Relaxed structures from a DFT study of gaseous MoCl2(OH); name: dichloro(hydroxo)molybdenum

They can include metastable forms and fragments. An ion may have rearranged or come apart. Learned potentials proposed many of the starting structures.

The neutral form of MoCl2(OH) (2 Cl, 1 H, 1 Mo and 1 O atoms, quartet), relaxed in ωB97X-D3(BJ):
5
pbc="F F F"
Mo 0.251 -0.11 -0.364
Cl -0.275 1.025 -2.246
Cl 2.385 -0.685 0.107
O -1.072 -0.429 0.902
H -1.289 0.199 1.601

The cation of MoCl2(OH) (2 Cl, 1 H, 1 Mo and 1 O atoms, charge +1, triplet), relaxed in ωB97X-D3(BJ):
5
pbc="F F F"
Mo 0.24 0.039 -0.319
Cl -0.269 1.043 -2.176
Cl 2.267 -0.744 -0.401
O -0.768 -0.169 1.113
H -1.469 -0.169 1.782

The anion of MoCl2(OH) (2 Cl, 1 H, 1 Mo and 1 O atoms, charge -1, quintet), relaxed in ωB97X-D3(BJ):
5
pbc="F F F"
Mo -0.226 0.498 0.374
Cl -0.519 2.89 0.37
Cl -0.453 -1.636 1.507
O 0.569 -0.401 -1.193
H 0.628 -1.352 -1.058
